Relaxed structures from a DFT study of N2H4 adsorbed on bare Ru(0001)

They can include metastable forms and reference structures, such as a clean host or a free molecule. Learned potentials proposed many of the starting structures, and made any amorphous part.

A slab (H4N2Ru64), relaxed in rev-vdW-DF2 with the first 32 atoms held:
70
Lattice="10.8452 0 0 -5.4226 9.3922 0 0 0 23.1219" pbc="T T F"
Ru 0 1.565 5.027
Ru 2.711 1.565 5.027
Ru 5.423 1.565 5.027
Ru 8.134 1.565 5.027
Ru -1.356 3.914 5.027
Ru 1.356 3.914 5.027
Ru 4.066 3.914 5.027
Ru 6.779 3.914 5.027
Ru -2.711 6.262 5.027
Ru 0 6.262 5.027
Ru 2.711 6.262 5.027
Ru 5.423 6.262 5.027
Ru -4.066 8.609 5.027
Ru -1.356 8.609 5.027
Ru 1.356 8.609 5.027
Ru 4.066 8.609 5.027
Ru 1.356 0.783 7.164
Ru 4.066 0.783 7.164
Ru 6.779 0.783 7.164
Ru 9.49 0.783 7.164
Ru 0 3.131 7.164
Ru 2.711 3.131 7.164
Ru 5.423 3.131 7.164
Ru 8.134 3.131 7.164
Ru -1.356 5.479 7.164
Ru 1.356 5.479 7.164
Ru 4.066 5.479 7.164
Ru 6.779 5.479 7.164
Ru -2.711 7.827 7.164
Ru 0 7.827 7.164
Ru 2.711 7.827 7.164
Ru 5.423 7.827 7.164
Ru 0.009 1.563 9.303
Ru 2.719 1.56 9.292
Ru 5.427 1.559 9.295
Ru 8.143 1.565 9.293
Ru -1.344 3.906 9.3
Ru 1.363 3.91 9.293
Ru 4.071 3.908 9.294
Ru 6.79 3.909 9.289
Ru -2.709 6.254 9.28
Ru 0.01 6.256 9.289
Ru 2.714 6.257 9.296
Ru 5.433 6.26 9.289
Ru -4.062 8.611 9.3
Ru -1.351 8.608 9.291
Ru 1.366 8.607 9.293
Ru 4.078 8.604 9.294
Ru 6.732 5.449 11.337
Ru 0.057 7.857 11.335
Ru 1.354 0.798 11.36
Ru 4.081 0.793 11.36
Ru 6.779 0.784 11.358
Ru 9.494 0.782 11.359
Ru 0.017 3.117 11.361
Ru 2.713 3.127 11.364
Ru 5.43 3.13 11.358
Ru 8.131 3.117 11.356
Ru -1.354 5.493 11.397
Ru 1.371 5.48 11.358
Ru 4.07 5.478 11.358
Ru -2.704 7.811 11.398
Ru 2.718 7.821 11.359
Ru 5.416 7.823 11.355
N -1.734 5.974 13.504
N -2.3 7.337 13.505
H -2.468 5.324 13.817
H -1.563 7.989 13.808
H -0.928 5.919 14.141
H -3.099 7.396 14.15

A slab (H4N2Ru64), relaxed in vdW-DF2 with the first 32 atoms held:
70
Lattice="11.1785 0 0 -5.5893 9.6809 0 0 0 23.8326" pbc="T T F"
Ru 0 1.613 5.181
Ru 2.795 1.613 5.181
Ru 5.589 1.613 5.181
Ru 8.384 1.613 5.181
Ru -1.398 4.034 5.181
Ru 1.398 4.034 5.181
Ru 4.191 4.034 5.181
Ru 6.987 4.034 5.181
Ru -2.795 6.455 5.181
Ru 0 6.455 5.181
Ru 2.795 6.455 5.181
Ru 5.589 6.455 5.181
Ru -4.191 8.874 5.181
Ru -1.398 8.874 5.181
Ru 1.398 8.874 5.181
Ru 4.191 8.874 5.181
Ru 1.398 0.807 7.384
Ru 4.191 0.807 7.384
Ru 6.987 0.807 7.384
Ru 9.782 0.807 7.384
Ru 0 3.227 7.384
Ru 2.795 3.227 7.384
Ru 5.589 3.227 7.384
Ru 8.384 3.227 7.384
Ru -1.398 5.647 7.384
Ru 1.398 5.647 7.384
Ru 4.191 5.647 7.384
Ru 6.987 5.647 7.384
Ru -2.795 8.068 7.384
Ru 0 8.068 7.384
Ru 2.795 8.068 7.384
Ru 5.589 8.068 7.384
Ru 0.008 1.611 9.588
Ru 2.802 1.608 9.577
Ru 5.592 1.607 9.58
Ru 8.393 1.615 9.577
Ru -1.386 4.03 9.59
Ru 1.404 4.03 9.578
Ru 4.196 4.028 9.579
Ru 6.998 4.029 9.572
Ru -2.793 6.447 9.568
Ru 0.007 6.448 9.576
Ru 2.796 6.449 9.581
Ru 5.598 6.454 9.572
Ru -4.185 8.876 9.589
Ru -1.395 8.872 9.578
Ru 1.408 8.873 9.577
Ru 4.203 8.869 9.579
Ru 1.395 0.825 11.707
Ru 4.207 0.818 11.706
Ru 6.987 0.809 11.703
Ru 9.785 0.806 11.705
Ru 0.018 3.212 11.707
Ru 2.796 3.223 11.71
Ru 5.597 3.226 11.703
Ru 8.381 3.21 11.702
Ru 1.412 5.649 11.704
Ru 4.195 5.647 11.703
Ru 6.93 5.613 11.679
Ru 0.065 8.102 11.679
Ru 2.801 8.061 11.705
Ru 5.581 8.064 11.701
Ru -1.393 5.658 11.752
Ru -2.794 8.055 11.753
N -1.796 6.161 13.957
N -2.381 7.552 13.958
H -2.526 5.523 14.281
H -1.653 8.189 14.286
H -1.01 6.117 14.61
H -3.169 7.593 14.609

A slab (H4N2Ru64), relaxed in RPBE with the first 32 atoms held:
70
Lattice="10.939 0 0 -5.4695 9.4735 0 0 0 23.322" pbc="T T F"
Ru 0 1.579 5.07
Ru 2.735 1.579 5.07
Ru 5.47 1.579 5.07
Ru 8.204 1.579 5.07
Ru -1.368 3.947 5.07
Ru 1.368 3.947 5.07
Ru 4.102 3.947 5.07
Ru 6.837 3.947 5.07
Ru -2.735 6.316 5.07
Ru 0 6.316 5.07
Ru 2.735 6.316 5.07
Ru 5.469 6.316 5.07
Ru -4.102 8.684 5.07
Ru -1.368 8.684 5.07
Ru 1.368 8.684 5.07
Ru 4.102 8.684 5.07
Ru 1.368 0.79 7.226
Ru 4.102 0.79 7.226
Ru 6.837 0.79 7.226
Ru 9.572 0.79 7.226
Ru 0 3.158 7.226
Ru 2.735 3.158 7.226
Ru 5.469 3.158 7.226
Ru 8.204 3.158 7.226
Ru -1.368 5.526 7.226
Ru 1.368 5.526 7.226
Ru 4.102 5.526 7.226
Ru 6.837 5.526 7.226
Ru -2.735 7.895 7.226
Ru 0 7.895 7.226
Ru 2.735 7.895 7.226
Ru 5.47 7.895 7.226
Ru 0.009 1.576 9.384
Ru 2.743 1.573 9.373
Ru 5.474 1.572 9.376
Ru 8.214 1.578 9.373
Ru -1.355 3.942 9.384
Ru 1.375 3.943 9.373
Ru 4.107 3.941 9.374
Ru 6.849 3.942 9.369
Ru -2.731 6.309 9.365
Ru 0.009 6.31 9.371
Ru 2.738 6.311 9.376
Ru 5.479 6.314 9.368
Ru -4.094 8.684 9.384
Ru -1.363 8.681 9.373
Ru 1.379 8.682 9.374
Ru 4.113 8.678 9.374
Ru 8.201 3.142 11.449
Ru 6.787 5.494 11.427
Ru 0.059 7.926 11.426
Ru 5.461 7.89 11.447
Ru 1.365 0.807 11.454
Ru 4.117 0.8 11.453
Ru 6.837 0.79 11.451
Ru 9.576 0.789 11.452
Ru 0.018 3.141 11.454
Ru 2.735 3.153 11.458
Ru 5.477 3.157 11.451
Ru -1.365 5.54 11.502
Ru 1.383 5.527 11.451
Ru 4.106 5.525 11.451
Ru -2.73 7.877 11.504
Ru 2.741 7.888 11.453
N -1.759 6.026 13.662
N -2.329 7.392 13.663
H -2.498 5.378 13.957
H -1.594 8.039 13.966
H -0.977 5.963 14.324
H -3.115 7.451 14.321
